Relaxed surfaces of CoPd3 (Pm-3m)

Miller indices refer to the conventional cell with roughly a = 3.9 Å. A slab's termination, or an adsorbate's site, needn't be the most stable one. Unless it was free, the lattice is the bulk crystal's, which may come from another functional.

A (111) slab (4 Co and 12 Pd atoms, net moment 12.6 μB), relaxed in RPBE:
16
Lattice="5.5203 0 0 2.7602 4.7807 0 0 0 21.041" pbc="T T F"
Pd 4.155 2.399 7.118
Pd 6.885 2.399 7.118
Pd 5.52 4.763 7.118
Co 0 0 7.303
Co 5.52 3.187 9.29
Pd 1.39 0.802 9.404
Pd 4.13 0.802 9.404
Pd 2.76 3.176 9.404
Pd 5.52 1.605 11.637
Pd 4.15 3.978 11.637
Pd 6.891 3.978 11.637
Co 2.76 1.594 11.751
Co 0 0 13.738
Pd 2.76 0.018 13.922
Pd 1.395 2.382 13.922
Pd 4.125 2.382 13.922

A (111) slab with H added as an adsorbate (4 Co, 1 H and 12 Pd atoms, net moment 12.2 μB), relaxed in RPBE with the first 8 atoms held:
17
Lattice="5.5203 0 0 2.7602 4.7807 0 0 0 21.041" pbc="T T F"
Pd 4.155 2.399 5.868
Pd 6.885 2.399 5.868
Pd 5.52 4.763 5.868
Co 0 0 6.053
Co 5.52 3.187 8.04
Pd 1.39 0.802 8.154
Pd 4.13 0.802 8.154
Pd 2.76 3.176 8.154
Pd 5.52 1.607 10.379
Pd 4.152 3.978 10.379
Pd 6.89 3.978 10.38
Co 2.761 1.594 10.485
Co 0 0 12.47
Pd 4.142 2.391 12.706
Pd 6.898 2.391 12.705
Pd 5.52 4.779 12.705
H 2.762 1.595 13.582

A (111) slab with H added as an adsorbate (4 Co, 1 H and 12 Pd atoms, net moment 12.2 μB), relaxed in RPBE with the first 8 atoms held:
17
Lattice="5.5203 0 0 2.7602 4.7807 0 0 0 21.041" pbc="T T F"
Pd 4.155 2.399 5.868
Pd 6.885 2.399 5.868
Pd 5.52 4.763 5.868
Co 0 0 6.053
Co 5.52 3.187 8.04
Pd 1.39 0.802 8.154
Pd 4.13 0.802 8.154
Pd 2.76 3.176 8.154
Pd 5.526 1.609 10.373
Pd 4.156 3.981 10.373
Pd 6.902 3.985 10.398
Co 2.758 1.592 10.476
Co 8.265 4.772 12.508
Pd 4.108 2.372 12.642
Pd 6.893 2.39 12.69
Pd 5.516 4.774 12.69
H 1.309 0.756 13.478

A (111) slab with H added as an adsorbate (4 Co, 1 H and 12 Pd atoms, net moment 12.2 μB), relaxed in RPBE with the first 8 atoms held:
17
Lattice="5.5203 0 0 2.7602 4.7807 0 0 0 21.041" pbc="T T F"
Pd 4.155 2.399 5.868
Pd 6.885 2.399 5.868
Pd 5.52 4.763 5.868
Co 0 0 6.053
Co 5.52 3.187 8.04
Pd 1.39 0.802 8.154
Pd 4.13 0.802 8.154
Pd 2.76 3.176 8.154
Co 2.76 1.594 10.435
Pd 5.52 1.608 10.376
Pd 4.153 3.977 10.376
Pd 6.888 3.977 10.376
Co 0 0 12.481
Pd 2.76 0.037 12.687
Pd 1.412 2.372 12.687
Pd 4.108 2.372 12.687
H 5.52 3.187 13.478

A (111) slab with C added as an adsorbate (1 C, 4 Co and 12 Pd atoms, net moment 10.4 μB), relaxed in RPBE with the first 8 atoms held:
17
Lattice="5.5203 0 0 2.7602 4.7807 0 0 0 21.041" pbc="T T F"
Pd 4.155 2.399 5.868
Pd 6.885 2.399 5.868
Pd 5.52 4.763 5.868
Co 0 0 6.053
Co 5.52 3.187 8.04
Pd 1.39 0.802 8.154
Pd 4.13 0.802 8.154
Pd 2.76 3.176 8.154
Co 2.74 1.605 10.436
Pd 5.496 1.617 10.389
Pd 4.131 3.989 10.372
Pd 6.868 3.994 10.389
Co 5.481 0.023 12.509
Pd 1.435 2.359 12.629
Pd 4.17 2.341 12.742
Pd 5.578 4.78 12.742
C 3.926 4.108 13.492

A (111) slab with C added as an adsorbate (1 C, 4 Co and 12 Pd atoms, net moment 10.4 μB), relaxed in RPBE with the first 8 atoms held:
17
Lattice="5.5203 0 0 2.7602 4.7807 0 0 0 21.041" pbc="T T F"
Pd 4.155 2.399 5.868
Pd 6.885 2.399 5.868
Pd 5.52 4.763 5.868
Co 0 0 6.053
Co 5.52 3.187 8.04
Pd 1.39 0.802 8.154
Pd 4.13 0.802 8.154
Pd 2.76 3.176 8.154
Co 2.815 1.625 10.427
Pd 5.563 1.623 10.371
Pd 4.187 4.006 10.371
Pd 6.924 3.997 10.42
Co 0.018 0.011 12.564
Pd 4.172 2.409 12.62
Pd 2.847 0.018 12.754
Pd 1.439 2.456 12.754
C 1.223 0.706 13.548

A (111) slab with CO added as an adsorbate (1 C, 4 Co, 1 O and 12 Pd atoms, net moment 11.8 μB), relaxed in RPBE with the first 8 atoms held:
18
Lattice="5.5203 0 0 2.7602 4.7807 0 0 0 21.041" pbc="T T F"
Pd 4.155 2.399 5.868
Pd 6.885 2.399 5.868
Pd 5.52 4.763 5.868
Co 0 0 6.053
Co 5.52 3.187 8.04
Pd 1.39 0.802 8.154
Pd 4.13 0.802 8.154
Pd 2.76 3.176 8.154
Co 2.76 1.594 10.443
Pd 5.52 1.608 10.397
Pd 4.152 3.977 10.397
Pd 6.889 3.977 10.397
Co 0 0 12.461
Pd 2.76 0.009 12.74
Pd 1.387 2.387 12.74
Pd 4.133 2.387 12.74
C 2.761 1.594 14.116
O 2.76 1.594 15.3

A (111) slab with CO added as an adsorbate (1 C, 4 Co, 1 O and 12 Pd atoms, net moment 11.1 μB), relaxed in RPBE with the first 8 atoms held:
18
Lattice="5.5203 0 0 2.7602 4.7807 0 0 0 21.041" pbc="T T F"
Pd 4.155 2.399 5.868
Pd 6.885 2.399 5.868
Pd 5.52 4.763 5.868
Co 0 0 6.053
Co 5.52 3.187 8.04
Pd 1.39 0.802 8.154
Pd 4.13 0.802 8.154
Pd 2.76 3.176 8.154
Pd 5.52 1.602 10.38
Pd 4.148 3.979 10.38
Pd 6.893 3.979 10.38
Co 2.76 1.594 10.468
Co 0 0 12.575
Pd 2.76 0.017 12.645
Pd 1.395 2.382 12.645
Pd 4.125 2.382 12.645
C 2.762 4.778 14.31
O 2.763 4.776 15.474

A (111) slab with OH added as an adsorbate (4 Co, 1 H, 1 O and 12 Pd atoms, net moment 12.8 μB), relaxed in RPBE with the first 8 atoms held:
18
Lattice="5.5203 0 0 2.7602 4.7807 0 0 0 21.041" pbc="T T F"
Pd 4.155 2.399 5.868
Pd 6.885 2.399 5.868
Pd 5.52 4.763 5.868
Co 0 0 6.053
Co 5.52 3.187 8.04
Pd 1.39 0.802 8.154
Pd 4.13 0.802 8.154
Pd 2.76 3.176 8.154
Pd 5.554 1.567 10.408
Pd 4.146 3.938 10.361
Pd 6.895 3.964 10.383
Co 2.745 1.572 10.453
Pd 2.682 0.005 12.595
Co 5.517 0.024 12.623
Pd 4.118 2.316 12.595
Pd 6.882 2.385 12.7
O 2.341 4.02 14.278
H 3.117 3.725 14.79

A (111) slab with OH added as an adsorbate (4 Co, 1 H, 1 O and 12 Pd atoms, net moment 12.7 μB), relaxed in RPBE with the first 8 atoms held:
18
Lattice="5.5203 0 0 2.7602 4.7807 0 0 0 21.041" pbc="T T F"
Pd 4.155 2.399 5.868
Pd 6.885 2.399 5.868
Pd 5.52 4.763 5.868
Co 0 0 6.053
Co 5.52 3.187 8.04
Pd 1.39 0.802 8.154
Pd 4.13 0.802 8.154
Pd 2.76 3.176 8.154
Pd 6.844 3.979 10.345
Co 2.736 1.592 10.447
Pd 5.493 1.578 10.397
Pd 4.095 3.948 10.409
Pd 2.707 0.027 12.596
Pd 1.413 2.42 12.587
Co 2.771 4.743 12.636
Pd 4.136 2.382 12.701
O 4.983 0.609 14.303
H 5.706 1.005 14.822
